Relaxed structures from a DFT study of the I2 stacking fault on (0001) in a random wurtzite Al0.833In0.167N alloy

They can include metastable forms and reference structures, such as a clean host or a free molecule. Learned potentials proposed many of the starting structures, and made any amorphous part.

The alloy (Al60In12N72), relaxed in r2SCAN:
144
Lattice="9.5282 -5.5011 0 0 11.0023 0 0 1.8337 15.3768" pbc="T T T"
Al 4.787 0.94 0.224
Al 6.305 -1.803 0.289
Al 1.629 0.865 0.265
Al 7.934 0.94 0.297
Al 6.379 3.613 0.338
In 0.037 3.697 0.315
In 7.922 6.379 0.292
Al 1.625 6.468 0.323
Al 4.717 6.462 0.348
Al 0.025 9.109 0.304
Al 3.132 9.168 0.264
Al 3.244 3.701 0.353
N 4.917 1.022 2.079
N 6.535 -1.948 2.201
N 1.434 0.81 2.159
N 7.977 0.912 2.239
N 9.493 3.634 2.215
N 3.185 3.865 2.225
N 1.58 6.422 2.235
N 2.996 9.083 2.163
N 6.378 3.692 2.253
N 4.764 6.468 2.263
N 0.081 3.627 2.424
N 7.955 6.371 2.437
In 4.753 -0.931 2.833
Al 8.027 -0.933 2.834
Al 6.39 1.877 2.82
Al 4.791 4.627 2.847
Al 0.035 7.341 2.829
Al 1.505 10.045 2.839
Al 9.527 -3.706 2.935
In 3.147 1.86 2.868
Al 7.953 4.534 2.894
Al 1.613 4.64 2.907
Al 3.143 7.321 2.852
Al 6.374 7.271 2.889
N 8.126 -0.976 4.683
N 6.185 1.926 4.711
N 0.188 7.434 4.715
N 0.032 1.799 4.84
N 7.956 4.503 4.806
N 1.62 4.616 4.822
N 4.731 4.563 4.777
N 6.345 7.105 4.791
N 3.189 7.351 4.765
N 1.563 10.115 4.764
N 4.573 -0.784 4.966
N 3.111 1.876 4.98
In 6.366 -1.859 5.382
In 7.958 0.987 5.427
Al 0.071 3.636 5.412
Al 3.153 3.697 5.449
Al 6.317 3.697 5.4
Al 7.995 6.326 5.379
Al 1.624 6.433 5.417
Al 4.7 6.358 5.372
Al 0.04 9.174 5.404
Al 3.079 9.156 5.418
Al 1.586 0.893 5.466
Al 4.704 1.033 5.481
N 3.102 3.672 7.348
N 6.359 3.717 7.338
N 4.556 6.303 7.266
N 8.126 6.295 7.282
N 1.528 6.389 7.344
N 0.032 9.125 7.317
N 3.006 9.05 7.306
N 1.633 0.879 7.366
N 4.782 1.175 7.357
N 0.002 3.655 7.35
N 6.52 -1.724 7.455
N 7.947 0.995 7.548
Al 0.064 1.805 7.933
Al 4.691 4.521 7.909
Al 8.014 4.521 7.911
In 6.34 7.247 7.935
In 4.7 -0.847 8.002
Al 8.017 -0.839 8.031
Al 3.149 1.883 7.982
Al 6.364 1.93 8.046
Al 1.55 4.578 7.956
Al 3.089 7.281 7.964
Al 0.032 7.355 8.019
Al 1.561 10.069 7.971
N 0.138 1.744 9.846
N 4.585 4.444 9.797
N 8.146 4.465 9.817
N 7.921 -0.708 9.907
N 3.168 1.825 9.922
N 1.521 4.57 9.887
N 0.06 7.345 9.947
N 3.139 7.322 9.909
N 1.647 10.091 9.888
N 6.348 1.895 9.968
N 6.145 7.396 10.034
N 4.735 -0.851 10.127
Al 3.124 5.452 10.448
Al 9.519 0.032 10.534
Al 1.611 2.746 10.524
In 6.352 5.362 10.517
Al 1.606 8.3 10.517
Al 0.081 10.965 10.517
In 7.955 -2.714 10.596
Al 3.15 0.042 10.6
Al 6.33 0.075 10.595
Al 4.725 2.716 10.559
Al 8 2.715 10.552
Al 4.651 8.318 10.6
N 3.201 5.299 12.314
N 9.348 -0.101 12.437
N 1.597 8.472 12.409
N 6.319 0.033 12.511
N 3.152 0.077 12.525
N 1.575 2.732 12.45
N 4.782 2.729 12.51
N 7.984 2.723 12.48
N 4.708 8.438 12.483
N 0.022 11.017 12.455
N 6.54 5.351 12.614
N 7.889 -2.788 12.749
In 1.58 6.445 13.038
Al 6.296 -1.769 13.147
Al 1.567 0.932 13.108
Al 4.744 0.924 13.14
Al 7.883 0.916 13.099
Al 0.001 3.624 13.095
Al 3.173 3.605 13.102
Al 9.525 3.705 13.107
In 4.805 6.424 13.138
Al 3.152 9.278 13.138
Al 6.401 3.585 13.152
Al 7.999 6.348 13.173
N 0.173 3.587 14.933
N 6.177 -1.733 15.03
N 1.571 0.892 15.023
N 7.793 1.003 14.999
N 3.195 3.693 15.049
N 7.966 6.192 15.046
N 0.022 9.129 15.045
N 4.715 0.935 15.077
N 6.365 3.651 15.051
N 1.8 6.542 15.131
N 3.163 9.2 15.052
N 4.83 6.443 15.266

The alloy (Al60In12N72), relaxed in r2SCAN:
144
Lattice="9.5282 -5.5011 0 0 11.0023 0 1.588 -0.9169 15.3824" pbc="T T T"
Al 4.789 0.942 0.222
Al 6.308 -1.809 0.278
In 9.559 -1.805 0.315
Al 1.62 0.866 0.263
Al 7.938 0.941 0.293
Al 6.382 3.616 0.34
Al 9.553 3.608 0.303
In 7.914 6.376 0.297
Al 1.627 6.462 0.323
Al 4.72 6.456 0.341
Al 3.134 9.159 0.261
Al 3.24 3.699 0.35
N 4.915 1.023 2.079
N 6.541 -1.952 2.185
N 1.429 0.811 2.158
N 7.979 0.911 2.237
N 9.489 3.633 2.216
N 3.185 3.865 2.22
N 1.581 6.422 2.236
N 2.994 9.08 2.161
N 6.378 3.691 2.253
N 4.767 6.468 2.252
N 9.609 -1.871 2.423
N 7.954 6.37 2.438
In 4.76 -0.938 2.818
Al 8.024 -0.934 2.831
Al 9.563 1.84 2.833
Al 6.391 1.872 2.819
Al 4.789 4.629 2.842
Al 3.149 7.319 2.848
Al 1.502 10.045 2.839
Al 9.526 -3.702 2.934
In 3.143 1.861 2.868
Al 7.951 4.532 2.898
Al 1.617 4.638 2.905
Al 6.373 7.276 2.883
N 8.118 -0.98 4.679
N 6.181 1.91 4.71
N 9.715 1.936 4.727
N 9.556 -3.69 4.835
N 1.553 -0.886 4.772
N 7.946 4.503 4.808
N 1.632 4.617 4.817
N 4.73 4.568 4.769
N 6.342 7.118 4.777
N 3.2 7.349 4.759
N 4.578 -0.8 4.945
N 3.097 1.878 4.985
In 6.368 -1.862 5.414
Al 9.606 -1.847 5.403
In 7.96 0.973 5.436
Al 6.301 3.686 5.386
Al 9.554 3.679 5.418
Al 7.985 6.34 5.359
Al 1.64 6.433 5.404
Al 4.718 6.362 5.379
Al 3.082 9.155 5.404
Al 1.566 0.897 5.473
Al 4.686 1.012 5.459
Al 3.166 3.703 5.462
N 8.113 -4.682 7.244
N 9.557 -1.8 7.333
N 4.735 1.129 7.323
N 6.325 3.678 7.31
N 4.603 6.315 7.28
N 1.574 6.394 7.317
N 3.005 9.056 7.285
N 1.584 0.889 7.385
N 9.517 3.638 7.353
N 3.141 3.683 7.375
N 6.533 -1.721 7.491
N 7.96 0.974 7.569
Al 9.546 -3.634 7.909
Al 7.927 4.557 7.875
In 4.695 -0.868 8.033
Al 9.599 1.833 7.982
Al 3.122 1.872 7.962
Al 6.323 1.871 7.978
Al 4.727 4.545 7.962
Al 1.592 4.6 7.965
Al 3.126 7.293 7.951
In 6.373 7.254 8.015
Al 1.555 10.057 7.961
Al 8.042 -0.857 8.088
N 9.468 -3.456 9.81
N 7.742 4.678 9.759
N 1.736 -1.001 9.865
N 6.17 1.712 9.85
N 9.761 1.747 9.868
N 3.096 1.816 9.897
N 1.625 4.595 9.91
N 4.733 4.562 9.908
N 3.252 7.341 9.88
N 7.971 -0.854 10.008
N 6.337 -3.629 10.132
N 4.763 -0.922 10.165
In 9.513 -5.459 10.532
Al 4.694 2.699 10.469
In 7.951 2.683 10.472
Al 1.542 2.779 10.488
Al 3.19 5.539 10.497
Al 1.698 8.225 10.542
Al 4.756 -2.742 10.649
Al 7.916 -2.676 10.593
Al 3.182 0.008 10.592
Al 6.349 -0.013 10.623
Al 9.603 -0.011 10.575
Al 6.268 5.534 10.557
N 4.768 2.542 12.333
N 1.379 2.644 12.402
N 3.186 5.709 12.396
N 6.316 5.653 12.446
N 7.904 -2.722 12.509
N 3.149 -0.014 12.501
N 9.583 -0.017 12.498
N 1.628 8.268 12.474
N 4.751 -2.702 12.565
N 6.388 -0.012 12.56
N 8.13 2.619 12.579
N 9.465 5.46 12.697
In 3.138 3.683 13.032
Al 7.884 -4.529 13.131
Al 3.166 -1.823 13.132
Al 9.463 -1.83 13.095
Al 1.567 0.874 13.091
Al 4.757 0.852 13.126
In 6.383 3.652 13.144
Al 1.598 6.457 13.116
Al 4.753 6.495 13.133
Al 6.338 -1.829 13.159
Al 8.002 0.854 13.159
Al 9.592 3.602 13.16
N 1.744 0.836 14.932
N 9.38 -1.746 14.995
N 9.554 3.444 15.037
N 4.757 6.435 15.05
N 7.765 6.513 15.015
N 3.161 9.141 15.04
N 6.307 -1.819 15.09
N 4.779 0.941 15.066
N 7.96 0.91 15.058
N 3.381 3.786 15.127
N 1.617 6.379 15.052
N 6.417 3.687 15.269

The alloy (Al60In12N72), relaxed in r2SCAN:
144
Lattice="9.5282 -5.5011 0 0 11.0023 0 -1.588 -0.9169 15.3801" pbc="T T T"
Al 4.784 0.945 0.225
Al 3.136 -1.84 0.26
Al 6.301 -1.808 0.283
Al 1.628 0.861 0.266
Al 7.933 0.941 0.295
Al 6.376 3.615 0.338
In 0.034 3.69 0.308
In 7.917 6.371 0.289
Al 1.633 6.469 0.322
Al 4.718 6.459 0.347
Al 0.03 9.109 0.302
Al 3.243 3.702 0.357
N 4.916 1.023 2.083
N 6.534 -1.952 2.191
N 2.996 -1.923 2.158
N 1.433 0.807 2.16
N 7.977 0.91 2.24
N 3.189 3.862 2.23
N 1.585 6.423 2.233
N -0.036 9.135 2.213
N 6.374 3.691 2.252
N 4.764 6.466 2.261
N 7.953 -4.634 2.431
N 0.083 3.624 2.417
Al 1.504 -0.961 2.838
In 4.755 -0.935 2.828
Al 8.027 -0.94 2.826
Al 6.391 1.875 2.823
Al 0.038 7.34 2.826
Al 6.375 -3.729 2.883
Al -0.005 1.793 2.93
In 3.144 1.857 2.875
Al 7.951 4.532 2.893
Al 1.614 4.638 2.903
Al 4.792 4.627 2.851
Al 3.144 7.322 2.853
N 8.127 -0.995 4.674
N 6.19 1.917 4.717
N 0.191 7.433 4.714
N 6.346 -3.889 4.78
N 1.556 -0.891 4.761
N 0.022 1.796 4.832
N 7.95 4.499 4.803
N 1.623 4.615 4.82
N 4.734 4.566 4.782
N 3.19 7.357 4.763
N 4.574 -0.789 4.959
N 3.103 1.869 4.995
Al 7.983 -4.678 5.374
In 6.366 -1.858 5.398
Al 3.077 -1.839 5.418
In 7.972 0.962 5.416
Al 0.076 3.63 5.412
Al 3.157 3.699 5.449
Al 6.317 3.69 5.404
Al 1.632 6.433 5.415
Al 4.709 6.373 5.364
Al 0.032 9.173 5.406
Al 1.562 0.885 5.461
Al 4.705 1.022 5.48
N 8.098 -4.716 7.273
N 2.996 -1.925 7.308
N 3.12 3.675 7.349
N 6.349 3.697 7.347
N 4.574 6.344 7.251
N 1.553 6.392 7.341
N 0.01 9.124 7.322
N 1.575 0.87 7.358
N 4.782 1.162 7.358
N 0.025 3.647 7.351
N 6.527 -1.709 7.47
N 7.99 0.94 7.533
Al 0.011 1.806 7.945
Al 3.111 1.857 7.915
Al 7.986 4.52 7.923
Al 4.695 4.567 7.894
In 6.348 -3.737 7.972
Al 1.535 -0.935 7.985
In 4.7 -0.849 8.034
Al 6.411 1.878 7.999
Al 1.574 4.584 7.962
Al 0.046 7.348 8.004
Al 3.1 7.309 7.958
Al 8.05 -0.883 8.073
N 2.981 1.713 9.809
N 8.089 4.479 9.842
N 4.581 4.677 9.769
N 1.592 -0.923 9.92
N 6.544 1.74 9.883
N -0.081 1.816 9.881
N 1.555 4.581 9.906
N 0.084 7.349 9.915
N 3.165 7.395 9.89
N 8.005 -0.911 9.995
N 6.297 -3.479 10.07
N 4.748 -0.85 10.171
Al 0.025 -0.008 10.519
Al 1.516 2.714 10.451
In 4.74 2.678 10.477
Al 8.038 2.709 10.543
Al 0.031 5.554 10.536
Al 3.1 5.576 10.488
Al 4.7 -2.692 10.632
Al 7.921 -2.725 10.568
Al 3.115 -0.002 10.61
Al 6.419 -0.018 10.61
In 6.353 5.476 10.597
Al 1.606 8.285 10.554
N 1.596 2.56 12.318
N -0.011 -0.018 12.448
N 0.021 5.727 12.423
N 3.152 5.697 12.392
N 7.759 -2.85 12.471
N 4.705 -2.722 12.54
N 6.406 -0.014 12.527
N 7.975 2.765 12.473
N 1.595 8.326 12.49
N 3.174 0.003 12.55
N 4.941 2.626 12.585
N 6.297 5.447 12.744
Al 7.938 -4.635 13.096
Al 6.283 -1.833 13.111
Al 1.57 0.871 13.12
Al 7.951 0.958 13.131
In -0.018 3.705 13.054
In 3.204 3.691 13.124
Al 1.592 6.527 13.107
Al 4.712 6.478 13.141
Al -0.001 9.179 13.098
Al 3.152 -1.811 13.157
Al 4.809 0.857 13.154
Al 6.413 3.589 13.176
N -1.419 0.824 14.934
N 6.199 -1.749 15.008
N 6.378 3.433 15.046
N 1.588 6.446 15.032
N 4.586 6.51 15.023
N -0.007 9.139 15.017
N 3.123 -1.813 15.088
N 1.598 0.948 15.063
N 4.775 0.908 15.054
N 7.97 0.877 15.06
N 0.21 3.79 15.145
N 3.239 3.695 15.256

The alloy (Al60In12N72), relaxed in r2SCAN:
144
Lattice="9.5282 -5.5011 0 0 11.0023 0 1.588 0.9169 15.3793" pbc="T T T"
Al 4.785 0.952 0.239
Al 6.307 -1.796 0.295
In 9.548 -1.842 0.283
Al 1.607 0.847 0.263
Al 7.927 0.935 0.303
Al 6.385 3.619 0.347
Al 9.549 3.592 0.3
In 7.92 6.354 0.293
Al 1.626 6.456 0.321
Al 3.135 9.16 0.27
Al 3.238 3.703 0.374
Al 4.732 6.474 0.36
N 4.92 1.029 2.09
N 6.538 -1.946 2.199
N 1.418 0.807 2.156
N 7.974 0.908 2.241
N 9.483 3.633 2.214
N 3.187 3.868 2.242
N 1.581 6.422 2.233
N 2.992 9.082 2.163
N 6.385 3.694 2.26
N 4.769 6.478 2.273
N 9.608 -1.882 2.403
N 7.955 6.368 2.435
In 4.753 -0.933 2.821
Al 8.03 -0.938 2.826
Al 9.561 1.836 2.826
Al 6.395 1.879 2.83
Al 1.498 10.042 2.836
Al 9.523 -3.705 2.937
In 3.135 1.859 2.863
Al 7.951 4.535 2.909
Al 1.61 4.638 2.902
Al 4.794 4.632 2.851
Al 3.141 7.321 2.854
Al 6.379 7.277 2.893
N 8.13 -0.987 4.672
N 6.19 1.923 4.72
N 9.711 1.931 4.714
N 9.564 -3.698 4.841
N 7.949 4.508 4.822
N 1.626 4.619 4.821
N 4.736 4.57 4.786
N 6.352 7.113 4.793
N 3.185 7.354 4.764
N 1.556 10.116 4.761
N 4.57 -0.793 4.946
N 3.106 1.881 4.981
In 6.365 -1.85 5.387
Al 9.608 -1.857 5.41
In 7.963 0.965 5.428
Al 6.309 3.692 5.416
Al 9.563 3.671 5.404
Al 8 6.336 5.387
Al 1.623 6.435 5.416
Al 4.705 6.372 5.37
Al 3.075 9.16 5.414
Al 1.585 0.891 5.469
Al 4.697 1.019 5.46
Al 3.162 3.704 5.457
N 9.558 -1.826 7.338
N 4.77 1.136 7.32
N 9.541 3.618 7.314
N 4.563 6.344 7.261
N 8.148 6.312 7.29
N 1.525 6.399 7.342
N 2.992 9.065 7.3
N 1.636 0.876 7.374
N 3.128 3.685 7.372
N 6.339 3.697 7.368
N 6.519 -1.716 7.459
N 7.95 0.94 7.551
Al 9.625 -3.653 7.93
Al 7.997 4.529 7.899
Al 4.695 4.585 7.937
In 6.361 7.26 7.942
In 4.691 -0.864 8.025
Al 9.533 1.844 8.007
Al 3.17 1.874 7.96
Al 6.35 1.851 8.01
Al 1.574 4.601 7.972
Al 3.073 7.303 7.959
Al 1.54 10.059 7.98
Al 8.035 -0.893 8.07
N 9.757 -3.54 9.823
N 8.096 4.496 9.779
N 4.6 4.709 9.837
N 6.317 1.615 9.882
N 3.223 1.824 9.879
N 9.506 1.828 9.909
N 1.584 4.629 9.903
N 3.095 7.371 9.885
N 1.599 10.074 9.901
N 7.975 -0.952 9.979
N 6.216 7.433 10.036
N 4.712 -0.931 10.152
Al 9.582 -1.794 10.542
Al 1.66 0.902 10.484
Al 7.938 0.879 10.53
In 6.31 3.637 10.517
Al 9.575 3.628 10.524
Al 3.141 3.653 10.455
Al 1.536 6.442 10.498
Al 4.67 6.501 10.492
In 8.034 6.47 10.541
Al 6.343 -1.786 10.615
Al 4.734 0.892 10.608
Al 3.13 9.151 10.592
N 1.613 0.855 12.413
N 3.193 3.478 12.353
N 9.503 3.66 12.449
N 1.387 6.515 12.402
N 4.76 6.625 12.353
N 6.369 -1.787 12.526
N 9.564 -1.804 12.48
N 4.74 0.885 12.535
N 7.889 0.914 12.464
N 3.124 9.157 12.515
N 6.333 3.499 12.638
N 8.169 6.546 12.658
Al 1.596 2.672 12.996
In 3.13 5.492 13.039
Al 7.962 -2.655 13.139
Al 3.158 -0.029 13.104
Al 6.334 0.018 13.134
Al 9.451 0.026 13.068
Al 7.966 2.71 13.127
Al 9.609 5.446 13.108
Al 1.544 8.262 13.118
Al 4.758 8.333 13.112
Al 4.726 2.678 13.159
In 6.383 5.55 13.185
N 1.74 2.628 14.859
N 7.791 -2.639 15.027
N 9.373 0.089 14.982
N 7.958 2.751 15.042
N 9.558 5.262 14.999
N 4.764 8.273 15.043
N 3.158 10.955 15.025
N 6.305 0.029 15.082
N 4.756 2.772 15.099
N 3.374 5.606 15.139
N 1.602 8.195 15.055
N 6.418 5.536 15.309

The alloy (Al60In12N72), relaxed in r2SCAN:
144
Lattice="9.5282 -5.5011 0 0 11.0023 0 -1.588 0.9169 15.3854" pbc="T T T"
Al 4.777 0.938 0.236
Al 6.307 -1.806 0.274
Al 1.624 0.859 0.263
Al 7.914 0.957 0.301
In 0.026 3.707 0.301
Al 3.237 3.7 0.34
In 7.927 6.391 0.319
Al 1.629 6.463 0.323
Al 4.73 6.461 0.33
Al 0.01 9.116 0.304
Al 3.141 9.15 0.277
Al 6.364 3.628 0.355
N 4.913 1.021 2.087
N 6.538 -1.954 2.183
N 1.429 0.811 2.157
N 7.967 0.916 2.241
N 3.185 3.868 2.216
N 1.582 6.421 2.235
N -0.047 9.139 2.218
N 2.997 9.074 2.168
N 6.371 3.695 2.263
N 4.77 6.469 2.251
N 0.081 3.629 2.416
N 7.956 6.373 2.451
In 4.757 -0.94 2.822
Al 8.025 -0.935 2.824
Al 6.386 1.878 2.829
Al 4.786 4.631 2.849
Al 0.032 7.34 2.824
Al 1.502 10.043 2.834
Al 0.001 1.8 2.939
In 3.14 1.865 2.865
Al 7.946 4.535 2.907
Al 1.614 4.639 2.905
Al 3.145 7.316 2.852
Al 6.374 7.274 2.89
N 8.126 -0.986 4.673
N 6.186 1.921 4.721
N 0.184 7.43 4.714
N 1.558 -0.888 4.758
N 0.036 1.802 4.843
N 7.947 4.503 4.819
N 1.629 4.619 4.824
N 4.73 4.569 4.779
N 6.347 7.112 4.788
N 3.189 7.351 4.764
N 4.571 -0.794 4.947
N 3.106 1.882 4.979
In 6.364 -1.855 5.39
In 7.962 0.968 5.428
Al 0.079 3.643 5.409
Al 6.305 3.694 5.412
Al 7.996 6.333 5.379
Al 1.627 6.436 5.419
Al 4.707 6.368 5.371
Al 0.037 9.172 5.4
Al 3.076 9.159 5.414
Al 1.586 0.888 5.467
Al 4.693 1.018 5.461
Al 3.162 3.703 5.463
N 8.138 -4.698 7.28
N 4.761 1.138 7.321
N 0.03 3.67 7.341
N 4.573 6.337 7.258
N 0.019 9.118 7.309
N 2.997 9.066 7.301
N 1.636 0.87 7.369
N 3.13 3.684 7.374
N 6.333 3.701 7.361
N 1.537 6.401 7.351
N 6.523 -1.719 7.46
N 7.95 0.947 7.555
Al 0.087 1.828 7.917
Al 7.997 4.52 7.891
In 4.698 -0.862 8.022
Al 3.16 1.875 7.969
Al 6.341 1.865 7.998
Al 1.577 4.597 7.971
Al 4.691 4.584 7.951
Al 0.012 7.349 8.008
Al 3.099 7.304 7.958
In 6.36 7.257 7.953
Al 1.542 10.058 7.986
Al 8.036 -0.89 8.067
N 0.201 1.911 9.805
N 8.105 4.468 9.765
N 6.297 1.643 9.862
N 3.196 1.83 9.893
N 1.581 4.621 9.901
N 4.59 4.706 9.858
N -0.002 7.325 9.914
N 3.159 7.378 9.877
N 1.606 10.072 9.916
N 6.221 -3.563 10.046
N 7.982 -0.94 9.978
N 4.732 -0.916 10.148
Al 1.641 0.9 10.514
Al 7.918 0.907 10.49
Al 0.053 3.658 10.49
Al 3.125 3.654 10.491
In 6.313 3.651 10.534
Al 1.596 6.456 10.456
Al 4.707 6.483 10.55
Al 0.053 9.123 10.541
In 8.009 -4.577 10.554
Al 6.357 -1.779 10.617
Al 4.72 0.907 10.591
Al 3.153 9.161 10.584
N 1.615 6.622 12.318
N 7.741 1.032 12.401
N 0.021 3.466 12.379
N 3.159 3.483 12.406
N 3.166 -1.817 12.499
N 6.391 -1.792 12.543
N 1.573 0.852 12.47
N 4.703 0.923 12.507
N 4.941 6.522 12.453
N -0.029 9.167 12.482
N 6.314 3.672 12.658
N 7.958 6.363 12.672
In -0.031 5.505 13.016
Al 7.957 -2.794 13.082
Al 4.774 -2.69 13.094
Al 3.152 -0.012 13.121
Al 6.277 0.045 13.093
Al 1.581 2.659 13.091
Al 4.745 2.716 13.143
Al 7.913 2.772 13.144
In 3.214 5.495 13.119
Al 1.583 8.314 13.108
Al 0.008 10.962 13.144
Al 6.371 5.484 13.169
N -1.424 2.674 14.931
N 4.612 -2.656 14.992
N 6.194 0.109 15
N 1.602 2.767 15.049
N 6.348 5.302 15.05
N 1.586 8.27 15.038
N 3.125 0.014 15.074
N 7.961 2.71 15.076
N 4.748 2.764 15.052
N 0.204 5.622 15.122
N 0.001 10.956 15.055
N 3.235 5.526 15.255

The alloy (Al60In12N72), relaxed in r2SCAN:
144
Lattice="9.5282 -5.5011 0 0 11.0023 0 0 -1.8337 15.3792" pbc="T T T"
Al 4.792 0.95 0.231
Al 6.306 -1.792 0.313
Al 1.637 0.842 0.27
Al 7.923 0.963 0.311
Al 6.381 3.632 0.342
In 0.03 3.669 0.287
In 7.924 6.369 0.294
Al 1.619 6.456 0.312
Al 0.019 9.105 0.296
Al 3.137 9.152 0.267
Al 3.241 3.698 0.356
Al 4.719 6.465 0.358
N 4.922 1.028 2.085
N 2.993 -1.925 2.162
N 6.532 -1.946 2.213
N 1.435 0.806 2.161
N 7.971 0.922 2.247
N 9.484 3.637 2.211
N 3.186 3.866 2.228
N 1.577 6.42 2.226
N 6.381 3.699 2.256
N 4.763 6.47 2.268
N 7.958 -4.632 2.434
N 0.081 3.622 2.407
Al 1.502 -0.961 2.838
In 4.748 -0.93 2.828
Al 8.029 -0.932 2.825
Al 6.392 1.884 2.831
Al 0.033 7.341 2.825
Al 3.139 7.317 2.85
Al 6.376 -3.73 2.888
Al 0.001 1.795 2.935
In 3.144 1.863 2.871
Al 7.951 4.538 2.906
Al 1.61 4.637 2.901
Al 4.789 4.63 2.851
N 8.128 -0.983 4.674
N 6.186 1.923 4.722
N 0.184 7.431 4.711
N 6.35 -3.896 4.784
N 1.557 -0.887 4.764
N 0.036 1.8 4.84
N 7.95 4.506 4.819
N 1.626 4.617 4.82
N 4.733 4.567 4.785
N 3.185 7.351 4.757
N 4.569 -0.792 4.955
N 3.107 1.881 4.988
Al 7.995 -4.665 5.384
Al 3.074 -1.85 5.413
In 6.365 -1.863 5.379
In 7.963 0.97 5.43
Al 0.076 3.641 5.406
Al 6.311 3.693 5.413
Al 1.625 6.435 5.415
Al 4.705 6.373 5.366
Al 0.036 9.169 5.401
Al 1.583 0.891 5.475
Al 4.697 1.021 5.47
Al 3.159 3.704 5.461
N 8.135 -4.687 7.287
N 2.99 -1.955 7.297
N 4.768 1.142 7.335
N 0.018 3.669 7.335
N 4.563 6.346 7.252
N 1.528 6.398 7.339
N 0.016 9.109 7.308
N 6.511 -1.739 7.45
N 1.633 0.877 7.386
N 3.125 3.691 7.374
N 6.345 3.699 7.361
N 7.947 0.944 7.556
Al 0.079 1.842 7.936
Al 8.008 4.531 7.888
Al 4.702 4.59 7.922
In 6.347 -3.756 7.978
Al 1.543 -0.955 7.971
In 4.687 -0.874 7.999
Al 3.167 1.886 7.972
Al 6.351 1.864 8.018
Al 1.559 4.601 7.961
Al 0.014 7.336 8.016
Al 3.079 7.289 7.976
Al 8.014 -0.894 8.054
N 0.197 1.947 9.84
N 8.139 4.502 9.757
N 4.625 4.719 9.806
N 1.617 -0.947 9.881
N 7.926 -0.947 9.948
N 6.321 1.649 9.903
N 3.214 1.86 9.905
N 1.545 4.624 9.88
N 0.004 7.306 9.929
N 3.11 7.344 9.915
N 6.186 -3.592 10.081
N 4.704 -0.937 10.118
Al 3.138 3.727 10.424
Al 9.523 -1.786 10.505
Al 1.658 0.885 10.451
Al 7.942 0.876 10.524
In 6.347 3.686 10.509
Al 1.562 6.409 10.543
Al 0.071 9.114 10.511
In 8.008 -4.554 10.586
Al 3.14 -1.866 10.588
Al 6.316 -1.796 10.614
Al 4.731 0.881 10.573
Al 4.661 6.457 10.578
N 3.206 3.883 12.293
N 9.342 -1.741 12.412
N 1.613 0.718 12.353
N 0.024 9.116 12.434
N 3.148 -1.899 12.518
N 6.312 -1.829 12.528
N 4.748 0.764 12.47
N 7.915 0.92 12.452
N 1.552 6.412 12.48
N 4.751 6.448 12.501
N 6.568 3.814 12.628
N 7.989 -4.546 12.724
In 1.575 2.744 13.011
Al 4.744 -2.748 13.133
Al 7.875 -2.693 13.145
Al 0.038 -0.082 13.059
Al 3.168 -0.082 13.109
Al 6.363 -0.014 13.111
Al 9.488 0.022 13.102
Al 8.008 2.711 13.1
Al 3.162 5.57 13.101
Al 1.571 8.217 13.106
In 4.797 2.776 13.153
Al 6.346 5.593 13.174
N 0.181 -0.125 14.908
N 7.788 -2.637 15.041
N 6.36 0.023 15.028
N 7.965 2.528 14.993
N 0.013 5.459 15.045
N 3.168 5.516 15.032
N 1.576 8.202 15.024
N 4.717 -2.729 15.082
N 3.192 0.019 15.061
N 1.793 2.859 15.118
N 6.184 5.612 15.053
N 4.825 2.783 15.28
